Relaxed structures from a DFT study of Sc in place of Al paired with Sc in place of Al at the 180° domain wall on (21-30) in wurtzite AlN

They can include metastable forms and reference structures, such as a clean host or a free molecule. Learned potentials proposed many of the starting structures, and made any amorphous part.

The defect with the wall at one place (Al106N108Sc2), relaxed in r2SCAN+rVV10:
216
Lattice="9.9454 0 0 0 8.2116 0 -0.0002 2.931 27.5021" pbc="T T T"
N 2.64 0.242 0.373
N 7.613 0.243 0.373
Al 4.553 0.253 0.378
Al 9.526 0.253 0.379
N 0.154 1.982 0.711
Al 2.068 1.97 0.715
N 5.125 1.982 0.71
Al 7.039 1.971 0.711
N 2.637 5.529 1.394
Al 4.555 5.531 1.4
N 7.609 5.53 1.392
Al 9.528 5.531 1.401
N 0.167 7.278 1.704
Al 2.052 7.273 1.696
N 5.14 7.279 1.703
Al 7.025 7.273 1.694
N 2.651 2.593 2.381
Al 4.539 2.59 2.374
N 7.624 2.594 2.374
Al 9.513 2.59 2.373
N 0.165 4.341 2.719
Al 2.055 4.347 2.714
N 5.138 4.341 2.718
Al 7.028 4.347 2.709
N 2.646 7.869 3.391
Al 4.541 7.87 3.393
N 7.619 7.87 3.386
Al 9.515 7.871 3.393
N 0.162 1.416 3.724
Al 2.057 1.414 3.73
N 5.133 1.416 3.725
Al 7.029 1.415 3.719
N 2.647 4.933 4.408
Al 4.542 4.932 4.407
N 7.62 4.934 4.401
Al 9.516 4.933 4.407
N 0.161 6.691 4.737
Al 2.058 6.692 4.739
N 5.133 6.691 4.736
Al 7.031 6.691 4.732
N 2.648 2.004 5.419
Al 4.542 2.004 5.412
N 7.621 2.009 5.399
Al 9.518 2.004 5.41
Al 7.031 3.763 5.749
N 0.162 3.76 5.756
Al 2.058 3.761 5.759
N 5.134 3.76 5.756
N 2.647 7.279 6.431
Al 4.544 7.279 6.425
N 7.621 7.281 6.42
Al 9.518 7.28 6.427
Al 7.028 0.829 6.735
N 0.167 0.826 6.752
Al 2.06 0.826 6.767
N 5.131 0.826 6.757
Al 4.546 4.349 7.448
Al 9.517 4.35 7.447
N 7.62 4.355 7.437
N 2.647 4.349 7.453
N 0.157 6.109 7.782
Al 2.052 6.108 7.781
N 5.137 6.11 7.777
Al 7.034 6.112 7.773
Al 4.541 1.418 8.445
N 7.626 1.423 8.4
Al 9.521 1.416 8.433
N 2.649 1.412 8.46
N 0.161 3.169 8.793
Al 2.054 3.166 8.796
N 5.136 3.169 8.796
Al 7.035 3.167 8.774
N 2.649 6.698 9.471
Al 4.534 6.7 9.463
N 7.623 6.71 9.473
Al 9.523 6.695 9.485
Al 7.023 8.478 9.744
N 0.179 8.458 9.782
Al 2.066 8.451 9.824
N 5.136 8.454 9.793
N 7.635 3.779 10.449
N 2.649 3.741 10.496
Al 4.528 3.758 10.487
Al 9.521 3.765 10.49
N 0.18 5.498 10.79
Al 2.093 5.501 10.796
N 5.086 5.51 10.781
Al 7.011 5.489 10.76
N 7.609 9.183 11.337
Al 9.499 9.093 11.422
N 2.687 9.04 11.504
Al 4.597 9.081 11.475
N 0.162 2.591 11.838
Al 2.079 2.56 11.841
N 5.125 2.612 11.839
Al 7.038 2.644 11.804
N 7.085 5.91 12.559
Al 5.198 6.038 12.583
Al 0.26 6.111 12.555
N 2.204 6.103 12.587
N 9.594 7.821 12.765
Al 2.818 7.826 12.93
N 4.803 7.852 12.925
Sc 7.491 7.854 12.88
N 7.142 3.143 13.627
Al 0.252 3.216 13.621
N 2.171 3.168 13.624
Al 5.229 3.175 13.634
Al 2.742 4.918 13.94
Al 7.735 4.885 13.942
N 9.627 4.968 13.932
N 4.622 4.916 13.957
Sc 0.213 8.445 14.599
N 2.297 8.437 14.612
Al 5.232 8.459 14.687
N 7.133 8.492 14.801
Al 2.775 2.008 14.964
N 4.659 2.011 14.981
Al 7.702 2.042 15.02
N 9.576 2.146 15.001
N 2.157 5.506 15.643
N 7.131 5.493 15.642
Al 0.258 5.485 15.672
Al 5.237 5.5 15.65
Al 2.77 7.256 16
N 4.661 7.255 16.012
Al 7.701 7.244 16.065
N 9.578 7.182 16.105
Al 0.265 2.599 16.696
N 2.163 2.574 16.664
Al 5.235 2.588 16.688
N 7.121 2.604 16.714
Al 2.745 4.339 17.006
N 4.64 4.343 17.012
Al 7.724 4.349 17.027
N 9.62 4.339 17.04
Al 0.261 7.84 17.728
N 2.161 7.853 17.685
Al 5.235 7.854 17.708
N 7.123 7.854 17.741
Al 2.746 9.614 18.022
N 4.642 9.615 18.026
Al 7.718 9.617 18.038
N 9.619 9.61 18.028
Al 0.263 4.931 18.72
N 2.159 4.925 18.701
Al 5.233 4.929 18.705
N 7.13 4.935 18.715
Al 2.747 6.683 19.046
N 4.639 6.682 19.052
Al 7.724 6.684 19.075
N 9.62 6.681 19.083
Al 0.26 10.203 19.722
N 2.158 10.204 19.714
Al 5.235 10.204 19.719
N 7.132 10.206 19.728
N 9.617 3.749 20.061
Al 2.749 3.751 20.052
N 4.645 3.751 20.053
Al 7.721 3.753 20.059
N 2.161 7.274 20.737
Al 5.233 7.273 20.74
Al 0.266 7.274 20.756
N 7.128 7.275 20.755
Al 2.749 9.033 21.069
N 4.645 9.032 21.071
Al 7.721 9.033 21.078
N 9.618 9.033 21.077
Al 0.262 4.339 21.75
N 2.159 4.34 21.742
Al 5.235 4.339 21.745
N 7.131 4.342 21.748
Al 2.75 6.098 22.085
N 4.644 6.096 22.086
Al 7.722 6.097 22.094
N 9.618 6.095 22.096
Al 0.262 9.621 22.766
N 2.16 9.621 22.76
Al 5.234 9.62 22.762
N 7.131 9.622 22.766
Al 2.751 3.168 23.092
N 4.645 3.168 23.094
Al 7.723 3.168 23.095
N 9.618 3.167 23.099
Al 0.264 6.686 23.778
N 2.16 6.686 23.773
Al 5.236 6.687 23.773
N 7.131 6.686 23.779
Al 2.751 8.442 24.106
N 4.646 8.443 24.11
Al 7.724 8.442 24.109
N 9.619 8.443 24.113
Al 0.265 3.754 24.79
N 2.155 3.76 24.781
Al 5.237 3.754 24.788
N 7.128 3.76 24.784
Al 2.753 5.511 25.126
N 4.642 5.508 25.12
Al 7.726 5.511 25.128
N 9.615 5.508 25.124
Al 0.269 9.04 25.806
N 2.153 9.034 25.796
Al 5.241 9.04 25.805
N 7.126 9.035 25.798
Al 2.737 10.782 26.1
N 4.656 10.783 26.107
Al 7.71 10.782 26.1
N 9.63 10.783 26.109
Al 0.254 6.131 26.788
N 2.168 6.119 26.79
Al 5.225 6.131 26.786
N 7.139 6.12 26.79
Al 2.739 7.849 27.122
Al 7.713 7.848 27.122
N 4.652 7.859 27.127
N 9.626 7.859 27.128

The defect with the wall at one place (Al106N108Sc2), relaxed in r2SCAN+rVV10:
216
Lattice="9.9454 0 0 0 8.2116 0 -0.0002 2.931 27.5021" pbc="T T T"
N 2.641 0.241 0.373
N 7.613 0.242 0.373
Al 4.553 0.252 0.379
Al 9.526 0.252 0.379
N 0.155 1.981 0.71
Al 2.068 1.97 0.714
N 5.125 1.981 0.711
Al 7.039 1.97 0.712
N 2.638 5.529 1.393
Al 4.556 5.53 1.4
N 7.61 5.53 1.391
Al 9.529 5.531 1.399
N 0.169 7.277 1.702
Al 2.053 7.273 1.696
N 5.141 7.278 1.704
Al 7.025 7.273 1.694
N 2.653 2.592 2.38
Al 4.541 2.589 2.375
N 7.625 2.593 2.375
Al 9.514 2.59 2.372
N 0.167 4.34 2.716
Al 2.057 4.346 2.712
N 5.139 4.341 2.719
Al 7.029 4.346 2.709
N 2.649 7.869 3.39
Al 4.544 7.87 3.395
N 7.621 7.869 3.386
Al 9.517 7.87 3.391
N 0.164 1.414 3.72
Al 2.06 1.413 3.728
N 5.135 1.415 3.727
Al 7.031 1.414 3.72
N 2.65 4.933 4.405
Al 4.545 4.932 4.408
N 7.623 4.934 4.399
Al 9.518 4.932 4.404
N 0.165 6.689 4.733
Al 2.062 6.692 4.738
N 5.136 6.691 4.74
Al 7.034 6.691 4.733
N 2.652 2.004 5.416
Al 4.546 2.003 5.417
N 7.624 2.006 5.401
Al 9.52 2.003 5.405
N 0.165 3.758 5.75
Al 7.034 3.762 5.747
Al 2.062 3.76 5.755
N 5.137 3.76 5.757
N 2.652 7.279 6.43
Al 4.548 7.279 6.432
N 7.625 7.28 6.421
Al 9.522 7.279 6.421
N 0.17 0.825 6.744
Al 7.031 0.827 6.739
Al 2.065 0.827 6.763
N 5.135 0.826 6.766
N 2.652 4.348 7.446
Al 4.549 4.349 7.448
Al 9.522 4.347 7.438
N 7.626 4.353 7.434
N 0.165 6.104 7.772
Al 2.063 6.106 7.781
N 5.141 6.108 7.786
Al 7.038 6.11 7.775
N 7.624 1.421 8.407
Al 9.521 1.415 8.423
N 2.659 1.417 8.453
Al 4.551 1.418 8.461
N 0.167 3.165 8.783
Al 2.064 3.171 8.793
N 5.139 3.177 8.799
Al 7.034 3.17 8.771
N 2.658 6.69 9.473
Al 4.551 6.698 9.477
N 7.625 6.705 9.471
Al 9.528 6.695 9.461
Al 2.074 8.45 9.797
N 0.186 8.456 9.756
N 5.134 8.458 9.824
Al 7.031 8.475 9.758
N 7.626 3.77 10.446
N 2.662 3.757 10.487
Al 4.546 3.761 10.496
Al 9.517 3.75 10.472
N 0.188 5.49 10.784
Al 2.071 5.51 10.823
N 5.131 5.524 10.838
Al 7.022 5.497 10.797
Al 9.544 9.087 11.418
N 7.68 9.161 11.358
N 2.648 9.036 11.507
Al 4.544 9.046 11.534
N 0.17 2.603 11.831
Al 2.086 2.582 11.825
N 5.119 2.589 11.834
Al 7.041 2.623 11.796
N 7.654 5.943 12.468
N 2.626 6.109 12.511
Al 4.554 6.138 12.524
Al 9.552 6.053 12.456
N 0.088 7.826 12.703
Al 2.051 7.845 12.828
Sc 7.209 7.863 12.849
N 5.105 7.879 12.897
N 7.127 3.149 13.616
Al 0.272 3.219 13.619
N 2.183 3.167 13.614
Al 5.218 3.184 13.62
Al 2.734 4.906 13.963
N 4.648 4.92 13.959
Al 7.741 4.864 13.972
N 9.663 4.949 13.971
N 2.19 8.438 14.611
Sc 0.078 8.444 14.66
Al 5.239 8.463 14.683
N 7.213 8.491 14.806
Al 2.755 1.981 14.947
N 4.651 2.003 14.972
Al 7.698 2.065 15.02
N 9.566 2.175 15.005
N 2.16 5.51 15.648
Al 5.23 5.507 15.637
N 7.121 5.492 15.643
Al 0.269 5.475 15.685
Al 2.748 7.272 15.972
N 4.651 7.269 15.997
N 9.562 7.147 16.15
Al 7.695 7.229 16.089
Al 0.267 2.604 16.701
N 2.164 2.575 16.656
Al 5.22 2.591 16.681
N 7.108 2.607 16.713
Al 2.747 4.339 17.008
N 4.638 4.35 17.008
Al 7.721 4.347 17.034
N 9.616 4.333 17.053
Al 0.263 7.834 17.746
N 2.16 7.852 17.681
Al 5.219 7.858 17.705
N 7.106 7.853 17.749
Al 2.74 9.616 18.019
N 4.635 9.62 18.025
Al 7.709 9.617 18.036
N 9.614 9.606 18.025
Al 0.258 4.931 18.728
N 2.155 4.925 18.701
Al 5.228 4.93 18.703
N 7.126 4.936 18.717
Al 2.743 6.683 19.043
N 4.634 6.683 19.05
Al 7.719 6.685 19.081
N 9.615 6.679 19.097
Al 0.255 10.203 19.723
N 2.152 10.204 19.712
Al 5.231 10.206 19.718
N 7.128 10.207 19.727
N 9.613 3.747 20.066
Al 2.745 3.751 20.052
N 4.641 3.752 20.052
Al 7.716 3.753 20.062
N 2.158 7.275 20.736
Al 5.228 7.273 20.739
Al 0.263 7.274 20.764
N 7.123 7.276 20.759
Al 2.745 9.034 21.068
N 4.641 9.034 21.069
Al 7.717 9.033 21.079
N 9.614 9.033 21.078
N 2.156 4.34 21.743
Al 5.231 4.34 21.744
N 7.128 4.342 21.75
Al 0.259 4.338 21.753
Al 2.747 6.098 22.085
N 4.641 6.096 22.086
Al 7.718 6.097 22.097
N 9.615 6.093 22.101
Al 0.259 9.622 22.767
N 2.157 9.621 22.76
Al 5.231 9.62 22.762
N 7.129 9.623 22.767
Al 2.748 3.168 23.092
N 4.643 3.168 23.094
Al 7.72 3.168 23.096
N 9.616 3.167 23.101
Al 0.262 6.686 23.781
N 2.158 6.686 23.774
Al 5.233 6.687 23.773
N 7.129 6.686 23.781
Al 2.75 8.443 24.105
N 4.644 8.444 24.11
Al 7.722 8.442 24.109
N 9.618 8.443 24.113
Al 0.264 3.754 24.791
N 2.154 3.76 24.782
Al 5.236 3.754 24.788
N 7.126 3.76 24.785
Al 2.753 5.511 25.126
N 4.641 5.508 25.121
Al 7.725 5.511 25.129
N 9.614 5.507 25.126
Al 0.268 9.04 25.806
N 2.153 9.034 25.796
Al 5.24 9.039 25.804
N 7.125 9.035 25.798
Al 2.737 10.782 26.1
N 4.655 10.783 26.107
Al 7.709 10.781 26.101
N 9.628 10.782 26.109
Al 0.254 6.13 26.789
N 2.168 6.119 26.79
Al 5.225 6.13 26.787
N 7.138 6.12 26.791
Al 2.74 7.849 27.122
Al 7.712 7.848 27.122
N 4.653 7.859 27.127
N 9.625 7.858 27.127

The defect with the wall at one place (Al106N108Sc2), relaxed in r2SCAN+rVV10:
216
Lattice="9.9454 0 0 0 8.2116 0 -0.0002 2.931 27.5021" pbc="T T T"
N 2.645 0.241 0.375
N 7.618 0.242 0.375
Al 4.558 0.252 0.38
Al 9.531 0.252 0.38
N 0.16 1.981 0.711
Al 2.073 1.97 0.715
N 5.13 1.982 0.712
Al 7.044 1.97 0.713
N 2.643 5.529 1.395
Al 4.561 5.53 1.402
N 7.615 5.53 1.393
Al 9.534 5.531 1.401
N 0.173 7.277 1.704
Al 2.058 7.273 1.698
N 5.146 7.278 1.706
Al 7.03 7.273 1.696
N 2.658 2.592 2.381
Al 4.545 2.59 2.377
N 7.63 2.593 2.376
Al 9.519 2.59 2.373
N 0.172 4.34 2.717
Al 2.062 4.346 2.714
N 5.144 4.341 2.72
Al 7.034 4.346 2.711
N 2.654 7.868 3.392
Al 4.549 7.87 3.397
N 7.626 7.869 3.389
Al 9.522 7.87 3.393
N 0.169 1.415 3.721
Al 2.065 1.414 3.729
N 5.14 1.415 3.728
Al 7.036 1.414 3.721
N 2.655 4.932 4.408
Al 4.55 4.932 4.41
N 7.628 4.933 4.401
Al 9.523 4.932 4.406
N 0.17 6.689 4.735
Al 2.067 6.691 4.741
N 5.141 6.69 4.742
Al 7.039 6.69 4.736
N 2.657 2.004 5.417
Al 4.551 2.003 5.417
N 7.628 2.006 5.402
Al 9.525 2.003 5.406
Al 7.039 3.762 5.75
N 0.17 3.758 5.752
Al 2.067 3.76 5.758
N 5.142 3.76 5.759
N 2.657 7.278 6.433
Al 4.553 7.278 6.434
N 7.629 7.279 6.424
Al 9.527 7.278 6.424
N 0.175 0.825 6.743
Al 7.035 0.826 6.739
Al 2.07 0.827 6.763
N 5.14 0.826 6.765
N 2.657 4.348 7.45
Al 4.553 4.349 7.45
Al 9.527 4.347 7.441
N 7.631 4.353 7.436
N 0.17 6.105 7.775
Al 2.067 6.106 7.785
N 5.145 6.108 7.789
Al 7.043 6.109 7.779
N 7.629 1.421 8.405
Al 9.525 1.415 8.421
N 2.663 1.417 8.452
Al 4.554 1.417 8.458
N 0.172 3.163 8.785
Al 2.069 3.17 8.799
N 5.143 3.175 8.801
Al 7.04 3.169 8.774
N 2.663 6.692 9.477
Al 4.558 6.696 9.483
N 7.63 6.705 9.476
Al 9.534 6.695 9.467
N 0.192 8.459 9.753
Al 2.079 8.454 9.797
N 5.138 8.459 9.82
Al 7.035 8.477 9.756
N 7.628 3.766 10.448
N 2.659 3.75 10.494
Al 4.55 3.761 10.494
Al 9.523 3.753 10.468
N 0.19 5.493 10.789
Al 2.078 5.508 10.821
N 5.133 5.524 10.845
Al 7.03 5.496 10.801
Al 9.548 9.083 11.413
N 7.681 9.165 11.352
N 2.647 9.043 11.505
Al 4.55 9.04 11.53
Al 7.029 2.625 11.817
N 0.177 2.608 11.859
Al 2.068 2.592 11.865
N 5.137 2.591 11.854
N 7.677 5.924 12.497
Al 9.546 6.034 12.482
N 2.648 6.097 12.53
Al 4.543 6.119 12.555
N 0.085 7.82 12.696
Al 2.058 7.848 12.82
Sc 7.221 7.868 12.841
N 5.109 7.874 12.89
N 2.651 3.18 13.543
Al 4.564 3.193 13.539
N 7.58 3.152 13.531
Al 9.503 3.236 13.53
N 0.172 4.95 13.886
Al 2.081 4.916 13.882
N 5.114 4.933 13.889
Al 7.026 4.882 13.884
N 2.191 8.434 14.606
Sc 0.087 8.448 14.653
Al 5.246 8.467 14.674
N 7.211 8.486 14.799
Al 2.743 1.963 14.978
N 4.671 1.991 14.991
Al 7.691 2.048 15.047
N 9.589 2.158 15.034
Al 0.256 5.477 15.705
N 2.179 5.511 15.669
Al 5.211 5.518 15.678
N 7.127 5.496 15.673
Al 2.753 7.266 15.968
N 4.649 7.276 15.996
N 9.564 7.15 16.145
Al 7.699 7.224 16.085
Al 0.276 2.603 16.705
N 2.167 2.578 16.665
Al 5.226 2.59 16.679
N 7.109 2.611 16.718
Al 2.752 4.34 17.006
N 4.636 4.344 17.015
Al 7.726 4.35 17.031
N 9.617 4.33 17.056
Al 0.266 7.837 17.744
N 2.164 7.854 17.68
Al 5.224 7.862 17.706
N 7.111 7.856 17.747
Al 2.747 9.614 18.025
N 4.64 9.622 18.029
Al 7.715 9.617 18.041
N 9.618 9.607 18.032
Al 0.263 4.931 18.731
N 2.159 4.924 18.704
Al 5.234 4.929 18.709
N 7.131 4.935 18.72
Al 2.747 6.683 19.042
N 4.639 6.684 19.049
Al 7.722 6.686 19.079
N 9.619 6.679 19.095
Al 0.26 10.203 19.727
N 2.157 10.204 19.716
Al 5.235 10.206 19.721
N 7.132 10.208 19.73
N 9.617 3.747 20.068
Al 2.749 3.752 20.055
N 4.645 3.753 20.056
Al 7.721 3.754 20.064
N 2.162 7.274 20.736
Al 5.233 7.274 20.739
Al 0.267 7.274 20.763
N 7.127 7.276 20.758
Al 2.75 9.033 21.07
N 4.646 9.034 21.072
Al 7.721 9.033 21.081
N 9.618 9.033 21.081
N 2.16 4.341 21.745
Al 5.236 4.34 21.747
Al 0.263 4.339 21.755
N 7.132 4.342 21.752
Al 2.751 6.098 22.085
N 4.646 6.097 22.087
Al 7.723 6.098 22.097
N 9.619 6.094 22.101
Al 0.264 9.622 22.769
N 2.162 9.622 22.762
Al 5.236 9.62 22.764
N 7.133 9.623 22.769
Al 2.753 3.168 23.094
N 4.647 3.168 23.097
Al 7.725 3.169 23.098
N 9.62 3.167 23.103
Al 0.267 6.686 23.782
N 2.163 6.686 23.775
Al 5.238 6.687 23.774
N 7.133 6.686 23.782
Al 2.754 8.443 24.107
N 4.649 8.444 24.112
Al 7.726 8.443 24.111
N 9.622 8.443 24.116
Al 0.269 3.754 24.793
N 2.159 3.76 24.784
Al 5.241 3.754 24.79
N 7.13 3.76 24.787
Al 2.757 5.511 25.127
N 4.645 5.508 25.122
Al 7.729 5.511 25.13
N 9.618 5.508 25.127
Al 0.272 9.04 25.808
N 2.157 9.034 25.798
Al 5.244 9.04 25.806
N 7.129 9.035 25.8
Al 2.742 10.782 26.102
N 4.66 10.783 26.109
Al 7.714 10.782 26.103
N 9.633 10.783 26.11
Al 0.259 6.13 26.79
N 2.173 6.119 26.791
Al 5.229 6.131 26.788
N 7.143 6.12 26.792
Al 2.744 7.849 27.123
Al 7.717 7.848 27.123
N 4.657 7.859 27.129
N 9.63 7.858 27.129

The defect with the wall at one place (Al106N108Sc2), relaxed in r2SCAN+rVV10:
216
Lattice="9.9454 0 0 0 8.2116 0 -0.0002 2.931 27.5021" pbc="T T T"
N 2.645 0.241 0.375
N 7.617 0.242 0.374
Al 4.558 0.252 0.38
Al 9.53 0.252 0.38
N 0.158 1.981 0.712
Al 2.072 1.969 0.716
N 5.129 1.982 0.712
Al 7.043 1.97 0.713
N 2.641 5.529 1.395
Al 4.56 5.53 1.402
N 7.613 5.529 1.393
Al 9.532 5.53 1.402
N 0.172 7.277 1.704
Al 2.057 7.272 1.697
N 5.144 7.278 1.706
Al 7.029 7.272 1.696
N 2.655 2.592 2.381
Al 4.544 2.59 2.376
N 7.628 2.593 2.377
Al 9.517 2.59 2.374
N 0.169 4.34 2.718
Al 2.059 4.347 2.714
N 5.142 4.341 2.72
Al 7.032 4.346 2.712
N 2.651 7.869 3.391
Al 4.546 7.87 3.396
N 7.623 7.869 3.389
Al 9.519 7.87 3.393
N 0.166 1.415 3.722
Al 2.062 1.414 3.729
N 5.137 1.415 3.728
Al 7.033 1.414 3.724
N 2.652 4.933 4.407
Al 4.546 4.932 4.41
N 7.624 4.933 4.403
Al 9.52 4.932 4.407
N 0.166 6.69 4.736
Al 2.063 6.692 4.74
N 5.137 6.691 4.741
Al 7.035 6.691 4.736
N 2.652 2.005 5.416
Al 4.547 2.003 5.417
N 7.624 2.006 5.406
Al 9.521 2.003 5.408
N 0.166 3.759 5.753
Al 2.062 3.761 5.757
N 5.138 3.76 5.759
Al 7.035 3.762 5.752
N 2.652 7.28 6.431
Al 4.548 7.279 6.433
N 7.624 7.279 6.425
Al 9.522 7.279 6.424
N 0.169 0.826 6.747
Al 7.032 0.827 6.746
Al 2.064 0.828 6.762
N 5.136 0.826 6.765
N 2.652 4.35 7.449
Al 4.548 4.35 7.45
Al 9.522 4.348 7.443
N 7.625 4.352 7.44
N 0.165 6.106 7.774
Al 2.062 6.108 7.783
N 5.139 6.109 7.787
Al 7.037 6.109 7.779
N 2.658 1.418 8.45
N 7.622 1.42 8.418
Al 9.518 1.417 8.427
Al 4.55 1.418 8.456
N 0.167 3.166 8.787
Al 2.064 3.172 8.797
N 5.138 3.175 8.801
Al 7.034 3.169 8.781
N 2.655 6.697 9.475
Al 4.551 6.698 9.479
N 7.623 6.702 9.473
Al 9.525 6.695 9.464
N 0.175 8.459 9.76
Al 2.062 8.458 9.794
N 5.136 8.459 9.816
Al 7.036 8.472 9.774
N 2.657 3.757 10.49
Al 4.552 3.762 10.495
N 7.623 3.762 10.461
Al 9.518 3.752 10.475
N 0.176 5.497 10.788
Al 2.062 5.513 10.814
N 5.134 5.526 10.838
Al 7.032 5.501 10.806
N 7.665 9.13 11.397
Al 9.541 9.068 11.437
N 2.636 9.057 11.489
Al 4.527 9.057 11.501
Al 7.039 2.615 11.83
N 0.167 2.608 11.86
Al 2.06 2.601 11.852
N 5.14 2.595 11.858
N 7.667 5.954 12.5
N 2.638 6.089 12.521
Al 4.522 6.092 12.538
Al 9.54 6.058 12.481
N 0.165 7.82 12.7
Al 2.066 7.854 12.815
N 5 7.875 12.89
Sc 7.084 7.867 12.902
N 2.675 3.184 13.544
N 7.616 3.133 13.57
Al 4.555 3.183 13.562
Al 9.508 3.216 13.56
Al 2.068 4.926 13.867
N 5.126 4.932 13.878
Al 7.046 4.884 13.881
N 0.156 4.958 13.874
N 2.495 8.46 14.577
Al 4.479 8.487 14.572
Sc 9.751 8.458 14.621
N 7.649 8.491 14.737
N 5.093 1.997 14.915
Al 7.037 1.99 14.947
Al 2.1 2.063 14.919
N 0.213 2.191 14.943
Al 0.259 5.457 15.698
N 2.172 5.489 15.663
Al 5.219 5.541 15.661
N 7.135 5.509 15.664
Al 2.7 7.231 16.027
N 4.611 7.272 15.998
Al 7.744 7.219 16.08
N 9.633 7.128 16.166
Al 0.286 2.611 16.742
N 2.212 2.591 16.721
Al 5.204 2.6 16.706
N 7.117 2.602 16.713
Al 2.77 4.343 17.015
Al 7.722 4.335 17.012
N 4.648 4.36 17.006
N 9.607 4.321 17.053
N 2.161 7.858 17.709
Al 5.231 7.861 17.678
N 7.118 7.854 17.721
Al 0.274 7.834 17.758
Al 2.764 9.612 18.038
N 4.648 9.614 18.031
Al 7.72 9.617 18.017
N 9.62 9.603 18.029
Al 0.262 4.933 18.727
N 2.161 4.932 18.706
Al 5.244 4.934 18.705
N 7.136 4.932 18.709
N 4.649 6.689 19.042
Al 2.757 6.683 19.057
Al 7.722 6.684 19.069
N 9.616 6.678 19.102
Al 0.264 10.2 19.729
N 2.161 10.203 19.725
Al 5.245 10.204 19.721
N 7.14 10.203 19.72
N 4.65 3.752 20.049
N 9.622 3.746 20.065
Al 2.751 3.752 20.054
Al 7.725 3.751 20.055
N 2.166 7.275 20.745
Al 5.237 7.275 20.735
Al 0.269 7.271 20.767
N 7.131 7.275 20.75
Al 2.754 9.034 21.076
N 4.65 9.034 21.071
Al 7.725 9.032 21.074
N 9.622 9.031 21.081
N 2.164 4.34 21.745
Al 5.239 4.339 21.742
N 7.136 4.34 21.745
Al 0.266 4.337 21.753
Al 2.755 6.096 22.089
N 4.65 6.096 22.083
Al 7.725 6.096 22.092
N 9.621 6.092 22.102
Al 0.266 9.621 22.769
N 2.164 9.621 22.766
Al 5.239 9.62 22.763
N 7.136 9.621 22.765
Al 2.755 3.168 23.094
N 4.65 3.168 23.094
Al 7.727 3.168 23.094
N 9.622 3.166 23.101
Al 0.268 6.685 23.782
N 2.164 6.685 23.777
Al 5.24 6.686 23.771
N 7.135 6.685 23.778
Al 2.756 8.442 24.109
N 4.651 8.443 24.111
Al 7.728 8.442 24.108
N 9.623 8.442 24.116
Al 0.269 3.753 24.792
N 2.16 3.76 24.784
Al 5.242 3.754 24.788
N 7.132 3.759 24.783
Al 2.758 5.51 25.128
N 4.646 5.508 25.12
Al 7.73 5.51 25.128
N 9.618 5.506 25.127
Al 0.273 9.039 25.808
N 2.158 9.034 25.799
Al 5.245 9.039 25.805
N 7.13 9.034 25.798
Al 2.742 10.781 26.101
N 4.661 10.783 26.108
Al 7.714 10.781 26.101
N 9.633 10.782 26.11
Al 0.258 6.13 26.79
N 2.172 6.118 26.792
Al 5.229 6.13 26.787
N 7.143 6.119 26.791
Al 2.744 7.848 27.124
Al 7.716 7.848 27.123
N 4.657 7.859 27.128
N 9.63 7.858 27.129
